Relaxed structures from a DFT study of SiCl2 adsorbed on Rh(211) precovered with 23.4 Si per nm²

They can include metastable forms and reference structures, such as a clean host or a free molecule. Learned potentials proposed many of the starting structures, and made any amorphous part.

A slab (Cl2Rh72Si26), relaxed in rev-vdW-DF2 with the first 36 atoms held:
100
Lattice="10.4379 0 0 -2.0876 10.227 0 0 0 27.5" pbc="T T F"
Rh 9.394 0.852 6
Rh 7.307 2.557 6
Rh 5.219 4.261 6
Rh 3.131 5.966 6
Rh 1.044 7.67 6
Rh -1.044 9.375 6
Rh 3.479 0 6.778
Rh 1.392 1.704 6.778
Rh -0.696 3.409 6.778
Rh 7.654 5.114 6.778
Rh 5.567 6.818 6.778
Rh 3.479 8.523 6.778
Rh 5.915 0.852 7.556
Rh 3.827 2.557 7.556
Rh 1.74 4.261 7.556
Rh -0.348 5.966 7.556
Rh 8.002 7.67 7.556
Rh 5.915 9.375 7.556
Rh 0 0 8.334
Rh 8.35 1.704 8.334
Rh 6.263 3.409 8.334
Rh 4.175 5.114 8.334
Rh 2.088 6.818 8.334
Rh 0 8.523 8.334
Rh 2.436 0.852 9.112
Rh 0.348 2.557 9.112
Rh 8.698 4.261 9.112
Rh 6.611 5.966 9.112
Rh 4.523 7.67 9.112
Rh 2.436 9.375 9.112
Rh 6.959 0 9.89
Rh 4.871 1.704 9.89
Rh 2.783 3.409 9.89
Rh 0.696 5.114 9.89
Rh -1.392 6.818 9.89
Rh 6.959 8.523 9.89
Rh 9.362 0.863 10.629
Rh 7.271 2.568 10.647
Rh 3.156 5.943 10.622
Rh 1.057 7.656 10.599
Rh -1.058 9.372 10.617
Rh 5.206 4.253 10.683
Rh 1.348 1.683 11.445
Rh 9.708 3.396 11.435
Rh 7.639 5.136 11.43
Rh 3.513 8.507 11.422
Rh 1.368 10.204 11.405
Rh 5.588 6.812 11.456
Rh 5.831 0.764 12.159
Rh 3.731 2.456 12.194
Rh 1.674 4.204 12.156
Rh -0.351 5.989 12.188
Rh 5.93 9.372 12.213
Rh 8.017 7.681 12.288
Rh 2.119 6.85 12.923
Rh 0.077 8.571 12.932
Rh -0.01 0.061 12.997
Rh 8.262 1.698 13.041
Rh 4.113 5.082 13.139
Rh 6.182 3.401 13.19
Rh 8.721 4.314 13.693
Rh 4.628 7.753 13.823
Rh 0.309 2.724 14.147
Rh 6.722 6.03 14.066
Rh 2.371 0.973 14.336
Si 6.035 1.396 14.334
Si 1.946 4.924 14.318
Rh 2.479 9.453 14.26
Si 4.053 3.003 14.404
Si -1.056 9.21 14.818
Si 9.202 0.835 14.915
Rh -1.026 6.748 14.853
Si 1.191 7.548 14.885
Rh 7.194 8.612 15.125
Si 7.126 4.028 15.315
Si 4.753 5.87 15.256
Rh 4.98 10.076 15.606
Si -0.509 4.341 15.678
Si 3.652 8.129 15.885
Rh 2.456 3.375 16.039
Si 1.067 9.948 16.119
Si 0.799 1.639 16.168
Si 7.493 6.633 16.343
Rh 4.693 1.532 16.424
Rh 1.313 5.861 16.464
Si 7.922 9.931 17.102
Si 6.607 2.79 17.294
Si 3.667 5.204 17.271
Si -0.699 6.817 17.348
Si 7.927 0.78 17.667
Si 3.718 9.901 17.816
Si -0.288 9.149 17.906
Si -0.644 4.455 18.038
Si 2.745 7.339 17.961
Si 1.154 2.85 18.234
Si 3.632 2.96 18.224
Si 3.684 0.495 18.712
Si 7.646 4.004 19.043
Cl 6.765 5.731 19.812
Cl 7.875 2.729 20.683

A slab (Cl2Rh72Si26), relaxed in rev-vdW-DF2 with the first 36 atoms held:
100
Lattice="10.4379 0 0 -2.0876 10.227 0 0 0 27.5" pbc="T T F"
Rh 9.394 0.852 6
Rh 7.307 2.557 6
Rh 5.219 4.261 6
Rh 3.131 5.966 6
Rh 1.044 7.67 6
Rh -1.044 9.375 6
Rh 3.479 0 6.778
Rh 1.392 1.704 6.778
Rh -0.696 3.409 6.778
Rh 7.654 5.114 6.778
Rh 5.567 6.818 6.778
Rh 3.479 8.523 6.778
Rh 5.915 0.852 7.556
Rh 3.827 2.557 7.556
Rh 1.74 4.261 7.556
Rh -0.348 5.966 7.556
Rh 8.002 7.67 7.556
Rh 5.915 9.375 7.556
Rh 0 0 8.334
Rh 8.35 1.704 8.334
Rh 6.263 3.409 8.334
Rh 4.175 5.114 8.334
Rh 2.088 6.818 8.334
Rh 0 8.523 8.334
Rh 2.436 0.852 9.112
Rh 0.348 2.557 9.112
Rh 8.698 4.261 9.112
Rh 6.611 5.966 9.112
Rh 4.523 7.67 9.112
Rh 2.436 9.375 9.112
Rh 6.959 0 9.89
Rh 4.871 1.704 9.89
Rh 2.783 3.409 9.89
Rh 0.696 5.114 9.89
Rh -1.392 6.818 9.89
Rh 6.959 8.523 9.89
Rh 9.362 0.863 10.628
Rh 7.27 2.568 10.647
Rh 3.156 5.942 10.622
Rh 1.058 7.655 10.598
Rh -1.058 9.372 10.617
Rh 5.206 4.253 10.683
Rh 1.348 1.683 11.444
Rh 9.708 3.395 11.434
Rh 7.638 5.136 11.43
Rh 3.512 8.506 11.423
Rh 1.368 10.204 11.405
Rh 5.588 6.812 11.456
Rh 5.83 0.764 12.159
Rh 3.73 2.455 12.194
Rh 1.674 4.204 12.156
Rh -0.35 5.989 12.188
Rh 5.929 9.371 12.215
Rh 8.017 7.68 12.289
Rh 2.119 6.849 12.923
Rh 0.078 8.57 12.932
Rh -0.011 0.06 12.995
Rh 8.262 1.698 13.04
Rh 4.114 5.082 13.139
Rh 6.183 3.399 13.19
Rh 8.722 4.313 13.691
Rh 4.627 7.751 13.826
Rh 0.308 2.72 14.143
Rh 6.721 6.027 14.065
Rh 2.37 0.969 14.336
Si 6.04 1.394 14.333
Si 1.948 4.923 14.318
Rh 2.479 9.449 14.263
Si 4.055 3 14.404
Si -1.058 9.208 14.815
Si 9.201 0.829 14.911
Rh -1.027 6.748 14.854
Si 1.191 7.544 14.885
Rh 7.195 8.606 15.129
Si 7.13 4.028 15.315
Si 4.754 5.867 15.259
Rh 4.981 10.072 15.606
Si -0.51 4.335 15.677
Si 3.651 8.126 15.89
Rh 2.457 3.372 16.036
Si 1.068 9.946 16.122
Si 0.799 1.638 16.164
Si 7.493 6.624 16.346
Rh 4.697 1.53 16.425
Rh 1.308 5.854 16.462
Si 7.928 9.931 17.101
Si 6.615 2.783 17.289
Si 3.663 5.199 17.273
Si -0.698 6.816 17.351
Si 7.934 0.777 17.668
Si 3.723 9.906 17.813
Si -0.283 9.147 17.913
Si -0.642 4.449 18.037
Si 2.739 7.334 17.965
Si 1.154 2.84 18.233
Si 3.632 2.954 18.219
Si 3.692 0.492 18.719
Si 7.648 3.997 19.04
Cl 6.758 5.714 19.823
Cl 7.891 2.71 20.67

A slab (Cl2Rh72Si26), relaxed in rev-vdW-DF2 with the first 36 atoms held:
100
Lattice="10.4379 0 0 -2.0876 10.227 0 0 0 27.5" pbc="T T F"
Rh 9.394 0.852 6
Rh 7.307 2.557 6
Rh 5.219 4.261 6
Rh 3.131 5.966 6
Rh 1.044 7.67 6
Rh -1.044 9.375 6
Rh 3.479 0 6.778
Rh 1.392 1.704 6.778
Rh -0.696 3.409 6.778
Rh 7.654 5.114 6.778
Rh 5.567 6.818 6.778
Rh 3.479 8.523 6.778
Rh 5.915 0.852 7.556
Rh 3.827 2.557 7.556
Rh 1.74 4.261 7.556
Rh -0.348 5.966 7.556
Rh 8.002 7.67 7.556
Rh 5.915 9.375 7.556
Rh 0 0 8.334
Rh 8.35 1.704 8.334
Rh 6.263 3.409 8.334
Rh 4.175 5.114 8.334
Rh 2.088 6.818 8.334
Rh 0 8.523 8.334
Rh 2.436 0.852 9.112
Rh 0.348 2.557 9.112
Rh 8.698 4.261 9.112
Rh 6.611 5.966 9.112
Rh 4.523 7.67 9.112
Rh 2.436 9.375 9.112
Rh 6.959 0 9.89
Rh 4.871 1.704 9.89
Rh 2.783 3.409 9.89
Rh 0.696 5.114 9.89
Rh -1.392 6.818 9.89
Rh 6.959 8.523 9.89
Rh 9.395 0.852 10.672
Rh 7.313 2.559 10.663
Rh 5.224 4.273 10.664
Rh 3.127 5.972 10.671
Rh 1.05 7.664 10.667
Rh -1.05 9.364 10.693
Rh 3.471 8.498 11.435
Rh 1.357 1.676 11.477
Rh 9.73 3.387 11.464
Rh 7.641 5.097 11.465
Rh 5.549 6.806 11.465
Rh 1.367 10.199 11.469
Rh 5.899 0.815 12.122
Rh 3.793 2.518 12.109
Rh 1.712 4.23 12.129
Rh -0.376 5.943 12.141
Rh 5.909 9.36 12.139
Rh 7.973 7.635 12.206
Rh 6.218 3.368 13.127
Rh 4.131 5.085 13.134
Rh -0.001 8.497 13.126
Rh 8.342 1.658 13.186
Rh 2.054 6.759 13.246
Rh 8.301 10.177 13.231
Rh 2.481 9.471 13.81
Rh 2.548 0.929 13.947
Rh 8.751 4.376 13.884
Rh 4.612 7.822 13.884
Rh 0.469 2.641 13.954
Si 4.076 3.014 14.316
Rh 6.811 6.239 14.256
Si 6.305 1.242 14.352
Si 1.998 4.612 14.411
Si 0.021 6.342 14.393
Si 6.12 9.727 14.445
Si 8.501 8.112 14.465
Si 6.869 4.143 15.28
Si 4.731 5.963 15.256
Si 0.78 0.776 15.42
Si 9.117 2.632 15.42
Si 2.761 7.785 15.381
Si 3.906 0.408 15.748
Rh 0.173 4.586 16.117
Rh 4.308 9.938 16.106
Rh 5.347 2.465 16.238
Rh 2.569 2.989 16.184
Rh 7.565 9.379 16.295
Rh -0.791 7.221 16.419
Si 7.2 7.026 16.472
Si 8.038 1.195 17.053
Si 3.585 4.975 17.087
Si 1.573 6.42 17.259
Si 8.664 5.214 17.488
Si 7.161 3.362 17.745
Si 0.584 8.689 17.698
Si 0.845 2.89 17.8
Si 10.236 0.817 17.981
Si 2.572 9.933 17.951
Si 3.679 1.909 18.077
Si 4.996 3.779 18.59
Si 0.221 4.975 18.745
Si -0.956 9.592 19.292
Cl 8.313 8.108 20.174
Cl 2.034 0.368 20.896

A slab (Cl2Rh72Si26), relaxed in rev-vdW-DF2 with the first 36 atoms held:
100
Lattice="10.4379 0 0 -2.0876 10.227 0 0 0 27.5" pbc="T T F"
Rh 9.394 0.852 6
Rh 7.307 2.557 6
Rh 5.219 4.261 6
Rh 3.131 5.966 6
Rh 1.044 7.67 6
Rh -1.044 9.375 6
Rh 3.479 0 6.778
Rh 1.392 1.704 6.778
Rh -0.696 3.409 6.778
Rh 7.654 5.114 6.778
Rh 5.567 6.818 6.778
Rh 3.479 8.523 6.778
Rh 5.915 0.852 7.556
Rh 3.827 2.557 7.556
Rh 1.74 4.261 7.556
Rh -0.348 5.966 7.556
Rh 8.002 7.67 7.556
Rh 5.915 9.375 7.556
Rh 0 0 8.334
Rh 8.35 1.704 8.334
Rh 6.263 3.409 8.334
Rh 4.175 5.114 8.334
Rh 2.088 6.818 8.334
Rh 0 8.523 8.334
Rh 2.436 0.852 9.112
Rh 0.348 2.557 9.112
Rh 8.698 4.261 9.112
Rh 6.611 5.966 9.112
Rh 4.523 7.67 9.112
Rh 2.436 9.375 9.112
Rh 6.959 0 9.89
Rh 4.871 1.704 9.89
Rh 2.783 3.409 9.89
Rh 0.696 5.114 9.89
Rh -1.392 6.818 9.89
Rh 6.959 8.523 9.89
Rh 9.394 0.839 10.646
Rh 7.287 2.572 10.623
Rh 3.155 5.943 10.636
Rh 5.211 4.263 10.665
Rh 1.035 7.663 10.66
Rh -1.039 9.376 10.655
Rh 9.726 3.418 11.429
Rh 7.632 5.116 11.426
Rh 5.564 6.798 11.448
Rh 3.491 8.498 11.447
Rh 1.372 1.68 11.458
Rh 1.364 10.21 11.468
Rh 3.782 2.518 12.123
Rh 7.972 7.64 12.144
Rh 5.874 0.778 12.155
Rh 1.686 4.226 12.174
Rh -0.37 5.969 12.223
Rh 5.927 9.351 12.207
Rh 8.319 1.699 12.934
Rh 2.11 6.788 12.958
Rh 10.413 0.073 13.114
Rh 6.181 3.327 13.084
Rh 4.131 5.039 13.207
Rh 0.069 8.52 13.155
Rh 8.657 4.268 13.73
Rh 4.601 7.74 13.809
Rh 2.523 1.032 13.953
Rh 2.597 9.432 14.037
Rh 0.394 2.774 14.131
Si 8.494 8.296 14.285
Si 6.418 1.25 14.372
Si 4.177 2.899 14.398
Si 2.038 4.761 14.43
Rh 6.938 6.341 14.356
Si 9.138 1.065 14.964
Si 1.481 7.426 15.034
Rh -0.703 6.447 15.124
Si 6.841 4.171 15.168
Si 4.806 5.999 15.273
Rh 6.652 8.904 15.55
Si 0.837 9.725 15.63
Si 1.023 1.266 15.805
Si -0.636 4.142 15.767
Si 4.208 9.01 15.834
Rh 4.669 1.168 16.032
Rh 2.537 3.038 16.206
Rh 7.409 0.927 16.51
Si 7.715 7.005 16.495
Rh 1.5 5.657 16.661
Si 6.18 2.932 17.072
Si 3.838 4.876 17.149
Si 7.994 10.026 17.135
Si 2.727 7.971 17.417
Si -0.496 6.822 17.517
Si 8.536 3.049 17.602
Si -0.318 9.148 17.695
Si 0.783 3.478 17.779
Si 4.051 2.417 18.119
Si 1.77 10.125 18.064
Si 9.266 1.199 18.822
Si 2.845 6.149 18.876
Si 0.563 5.399 19.172
Cl 7.494 0.299 19.554
Cl 0.096 1.382 20.479

A slab (Cl2Rh72Si26), relaxed in rev-vdW-DF2 with the first 36 atoms held:
100
Lattice="10.4379 0 0 -2.0876 10.227 0 0 0 27.5" pbc="T T F"
Rh 9.394 0.852 6
Rh 7.307 2.557 6
Rh 5.219 4.261 6
Rh 3.131 5.966 6
Rh 1.044 7.67 6
Rh -1.044 9.375 6
Rh 3.479 0 6.778
Rh 1.392 1.704 6.778
Rh -0.696 3.409 6.778
Rh 7.654 5.114 6.778
Rh 5.567 6.818 6.778
Rh 3.479 8.523 6.778
Rh 5.915 0.852 7.556
Rh 3.827 2.557 7.556
Rh 1.74 4.261 7.556
Rh -0.348 5.966 7.556
Rh 8.002 7.67 7.556
Rh 5.915 9.375 7.556
Rh 0 0 8.334
Rh 8.35 1.704 8.334
Rh 6.263 3.409 8.334
Rh 4.175 5.114 8.334
Rh 2.088 6.818 8.334
Rh 0 8.523 8.334
Rh 2.436 0.852 9.112
Rh 0.348 2.557 9.112
Rh 8.698 4.261 9.112
Rh 6.611 5.966 9.112
Rh 4.523 7.67 9.112
Rh 2.436 9.375 9.112
Rh 6.959 0 9.89
Rh 4.871 1.704 9.89
Rh 2.783 3.409 9.89
Rh 0.696 5.114 9.89
Rh -1.392 6.818 9.89
Rh 6.959 8.523 9.89
Rh 9.376 0.872 10.607
Rh 7.265 2.568 10.631
Rh 3.147 5.941 10.626
Rh 1.068 7.643 10.603
Rh -1.05 9.371 10.612
Rh 5.217 4.247 10.669
Rh 1.348 1.667 11.438
Rh 9.703 3.43 11.432
Rh 7.639 5.135 11.448
Rh 3.514 8.508 11.438
Rh 1.379 10.178 11.42
Rh 5.566 6.819 11.476
Rh 1.647 4.162 12.15
Rh 5.843 0.751 12.22
Rh 3.729 2.424 12.162
Rh -0.343 5.972 12.235
Rh 8.023 7.697 12.24
Rh 5.95 9.399 12.164
Rh 8.332 1.74 12.932
Rh 0.057 8.534 12.907
Rh 10.416 0.065 13.009
Rh 2.181 6.835 12.965
Rh 4.125 4.992 13.051
Rh 6.235 3.336 13.186
Rh 8.677 4.344 13.82
Rh 6.639 6.141 13.907
Rh 4.765 8.251 14.128
Rh 2.357 9.343 14.242
Rh 2.352 0.935 14.313
Rh 0.268 2.732 14.342
Si 4.284 2.761 14.34
Si 2.044 4.802 14.279
Si 6.393 1.128 14.403
Rh -1.236 6.836 14.789
Si -1.087 9.203 14.782
Si 9.137 0.896 14.878
Si 1.072 7.265 14.89
Si 4.585 6.169 14.993
Si 6.827 4.239 15.306
Rh 7.224 8.747 15.399
Rh 2.723 3.265 15.987
Si 9.28 3.618 16.025
Si 3.507 8.356 16.082
Si 1 9.798 16.076
Rh 4.702 1.278 16.246
Rh 0.67 5.192 16.188
Rh 7.351 0.205 16.288
Si 0.948 1.62 16.293
Si 7.286 6.574 16.342
Si 4.124 5.019 16.978
Si 5.762 3.253 17.344
Si -0.954 6.546 17.293
Si 8.138 9.942 17.252
Si 2.378 6.556 17.439
Si 7.922 2.228 17.505
Si -0.256 8.827 17.815
Si 3.652 9.875 17.942
Si 1.254 3.462 17.958
Si 3.603 2.497 18.269
Si 3.541 0.12 18.607
Si 0.681 5.626 18.879
Si 9.184 0.898 19.017
Cl 5.923 9.947 20.297
Cl 0.137 1.685 20.389

A slab (Rh72Si25), relaxed in rev-vdW-DF2 with the first 36 atoms held:
97
Lattice="10.4379 0 0 -2.0876 10.227 0 0 0 27.5" pbc="T T F"
Rh 9.394 0.852 6
Rh 7.307 2.557 6
Rh 5.219 4.261 6
Rh 3.131 5.966 6
Rh 1.044 7.67 6
Rh -1.044 9.375 6
Rh 3.479 0 6.778
Rh 1.392 1.704 6.778
Rh -0.696 3.409 6.778
Rh 7.654 5.114 6.778
Rh 5.567 6.818 6.778
Rh 3.479 8.523 6.778
Rh 5.915 0.852 7.556
Rh 3.827 2.557 7.556
Rh 1.74 4.261 7.556
Rh -0.348 5.966 7.556
Rh 8.002 7.67 7.556
Rh 5.915 9.375 7.556
Rh 0 0 8.334
Rh 8.35 1.704 8.334
Rh 6.263 3.409 8.334
Rh 4.175 5.114 8.334
Rh 2.088 6.818 8.334
Rh 0 8.523 8.334
Rh 2.436 0.852 9.112
Rh 0.348 2.557 9.112
Rh 8.698 4.261 9.112
Rh 6.611 5.966 9.112
Rh 4.523 7.67 9.112
Rh 2.436 9.375 9.112
Rh 6.959 0 9.89
Rh 4.871 1.704 9.89
Rh 2.783 3.409 9.89
Rh 0.696 5.114 9.89
Rh -1.392 6.818 9.89
Rh 6.959 8.523 9.89
Rh 9.374 0.849 10.648
Rh 7.281 2.568 10.629
Rh 5.21 4.258 10.647
Rh 3.149 5.962 10.635
Rh 1.067 7.658 10.593
Rh -1.043 9.373 10.63
Rh 9.715 3.412 11.431
Rh 7.658 5.138 11.43
Rh 1.393 10.214 11.436
Rh 1.363 1.68 11.454
Rh 5.574 6.793 11.488
Rh 3.493 8.512 11.452
Rh 1.682 4.21 12.137
Rh 5.918 0.849 12.227
Rh 3.755 2.506 12.203
Rh -0.343 6.004 12.15
Rh 8.003 7.679 12.262
Rh 5.94 9.341 12.277
Rh 0.07 8.504 12.896
Rh 0.044 0.024 13.04
Rh 8.323 1.722 13.009
Rh 6.244 3.392 13.028
Rh 4.084 4.986 13.041
Rh 2.085 6.797 12.964
Rh 8.837 4.341 13.794
Rh 6.718 5.916 13.977
Rh 4.539 7.566 14.005
Rh 2.541 9.435 13.978
Rh 0.444 2.656 14.056
Si 4.825 1.849 14.166
Rh 2.483 0.844 14.253
Si 4.819 10.082 14.259
Si 1.909 4.738 14.377
Rh 0.166 6.499 14.837
Si -1.011 8.985 14.826
Si 9.306 1.01 14.912
Rh 7.107 8.585 14.977
Si 7.109 3.727 15.152
Si 4.856 5.365 15.203
Si 2.472 7.419 15.283
Rh 3.471 3.394 15.518
Si 8.333 6.604 15.501
Si -0.297 4.204 15.703
Si 1.188 9.576 15.932
Si 1.133 1.586 16.034
Si 5.144 8.033 16.212
Rh 4.968 0.968 16.324
Rh 7.789 0.17 16.554
Rh 1.958 5.582 16.796
Si 8.065 9.968 16.971
Si 6.76 2.377 17.122
Si -0.302 6.559 17.258
Si 4.269 4.93 17.494
Si 1.813 3.268 17.567
Si 3.48 7.31 17.713
Si -0.258 8.943 17.708
Si 4.025 2.536 17.894
Si -0.35 4.29 18.087
Si 3.769 9.678 18.198
Si 3.656 0.238 18.604
Si 7.686 1.068 18.928
